Relaxed crystal structures

Y4Zr3O12 (P-1), relaxed in PBEsol:
{"group": "P-1", "cell": {"a": 6.28, "b": 6.509, "c": 6.338, "alpha": 99.82, "beta": 99.64, "gamma": 98.49}, "sites": [["Zr", "1a", 0, 0, 0], ["Zr", "2i", 0.1515, 0.3301, 0.6039], ["Y", "2i", 0.6139, 0.1342, 0.3007], ["Y", "2i", 0.303, 0.6106, 0.1349], ["O", "2i", 0.3147, 0.9403, 0.0657], ["O", "2i", 0.0778, 0.3057, 0.9136], ["O", "2i", 0.9772, 0.1159, 0.3217], ["O", "2i", 0.4114, 0.5652, 0.812], ["O", "2i", 0.8282, 0.4247, 0.5689], ["O", "2i", 0.5852, 0.8205, 0.4166]]}

CaY2O4 (Cmcm), relaxed in r2SCAN:
{"group": "Cmcm", "cell": {"a": 3.299, "b": 10.99, "c": 10.885}, "sites": [["Ca", "4c", 0, 0.3878, 0.25], ["Y", "8f", 0, 0.1323, 0.0745], ["O", "4c", 0, 0.0327, 0.25], ["O", "4b", 0, 0.5, 0], ["O", "8f", 0, 0.2327, 0.6133]]}

Y4Th3O12 (P-1), relaxed in r2SCAN:
{"group": "P-1", "cell": {"a": 6.748, "b": 6.686, "c": 6.717, "alpha": 100.09, "beta": 99.46, "gamma": 99.92}, "sites": [["Th", "1a", 0, 0, 0], ["Th", "2i", 0.1441, 0.3082, 0.607], ["Y", "2i", 0.597, 0.1365, 0.306], ["Y", "2i", 0.3162, 0.6088, 0.1403], ["O", "2i", 0.3219, 0.9321, 0.0833], ["O", "2i", 0.0859, 0.3272, 0.9387], ["O", "2i", 0.9197, 0.0666, 0.3243], ["O", "2i", 0.4207, 0.5726, 0.8203], ["O", "2i", 0.8244, 0.4207, 0.5758], ["O", "2i", 0.5684, 0.8206, 0.4225]]}

Y2Th4O11 (Cm), relaxed in r2SCAN:
{"group": "Cm", "cell": {"a": 6.85, "b": 11.835, "c": 6.766, "beta": 109.81}, "sites": [["Th", "2a", 0.991, 0, 0.974], ["Th", "2a", 0.5122, 0, 0.4906], ["Th", "4b", 0.9803, 0.1827, 0.4953], ["Y", "4b", -0.008, 0.3381, -0.0082], ["O", "2a", 0.8879, 0, 0.603], ["O", "2a", 0.3503, 0, 0.1206], ["O", "4b", 0.8991, 0.1457, 0.1466], ["O", "4b", 0.3383, 0.1496, 0.5848], ["O", "2a", 0.6182, 0, 0.8603], ["O", "4b", 0.121, 0.1856, 0.8662], ["O", "4b", 0.1144, 0.3353, 0.3618]]}

Y2Th4O11 (Cm), relaxed in r2SCAN:
{"group": "Cm", "cell": {"a": 6.796, "b": 11.686, "c": 6.782, "beta": 109.29}, "sites": [["Y", "2a", 0.991, 0, 0.974], ["Y", "2a", 0.5288, 0, 0.5101], ["Th", "4b", 0.9889, 0.1791, 0.5042], ["Th", "4b", -0.0025, 0.3386, 0.0054], ["O", "2a", 0.8942, 0, 0.6187], ["O", "2a", 0.35, 0, 0.136], ["O", "4b", 0.8958, 0.1523, 0.1456], ["O", "4b", 0.3514, 0.151, 0.6023], ["O", "2a", 0.6245, 0, 0.8736], ["O", "4b", 0.1238, 0.1805, 0.8742], ["O", "4b", 0.1236, 0.3366, 0.3764]]}

Y4Th3O12 (P1), relaxed in r2SCAN:
{"group": "P1", "cell": {"a": 6.749, "b": 6.724, "c": 6.681, "alpha": 99.82, "beta": 99.75, "gamma": 99.77}, "sites": [["Th", "1a", 0, 0, 0], ["Th", "1a", 0.1309, 0.3115, 0.6006], ["Th", "1a", 0.3993, 0.8664, 0.6881], ["Y", "1a", 0.601, 0.1453, 0.2988], ["Y", "1a", 0.3198, 0.6073, 0.1406], ["Y", "1a", 0.8504, 0.6882, 0.3853], ["Y", "1a", 0.6913, 0.4042, 0.8629], ["O", "1a", 0.3255, 0.9288, 0.0661], ["O", "1a", 0.0841, 0.3294, 0.9377], ["O", "1a", 0.921, 0.0822, 0.3187], ["O", "1a", 0.6791, 0.0801, 0.9187], ["O", "1a", 0.9102, 0.6806, 0.0633], ["O", "1a", 0.0661, 0.9342, 0.668], ["O", "1a", 0.4203, 0.5718, 0.8168], ["O", "1a", 0.8208, 0.4269, 0.5722], ["O", "1a", 0.5722, 0.8257, 0.4168], ["O", "1a", 0.5769, 0.4309, 0.1763], ["O", "1a", 0.1762, 0.5877, 0.4242], ["O", "1a", 0.4247, 0.1813, 0.5691]]}

Y2Th5O13 (P1), relaxed in r2SCAN:
{"group": "P1", "cell": {"a": 6.759, "b": 6.828, "c": 6.813, "alpha": 99.94, "beta": 99.46, "gamma": 99.25}, "sites": [["Y", "1a", 0.983, 0.983, 0.983], ["Th", "1a", 0.1444, 0.2876, 0.6065], ["Th", "1a", 0.6118, 0.1465, 0.2924], ["Th", "1a", 0.2879, 0.609, 0.1532], ["Y", "1a", 0.863, 0.7051, 0.4458], ["Th", "1a", 0.4334, 0.8645, 0.7147], ["Th", "1a", 0.7178, 0.4407, 0.875], ["O", "1a", 0.7471, 0.747, 0.7546], ["O", "1a", 0.3189, 0.9295, 0.0622], ["O", "1a", 0.0599, 0.3217, 0.933], ["O", "1a", 0.9414, 0.0873, 0.311], ["O", "1a", 0.6775, 0.1095, 0.955], ["O", "1a", 0.953, 0.6844, 0.1212], ["O", "1a", 0.1035, 0.9537, 0.6743], ["O", "1a", 0.3965, 0.5586, 0.8422], ["O", "1a", 0.8363, 0.4006, 0.5633], ["O", "1a", 0.5652, 0.838, 0.3991], ["O", "1a", 0.5845, 0.4517, 0.1969], ["O", "1a", 0.198, 0.5882, 0.462], ["O", "1a", 0.4582, 0.1919, 0.5935]]}
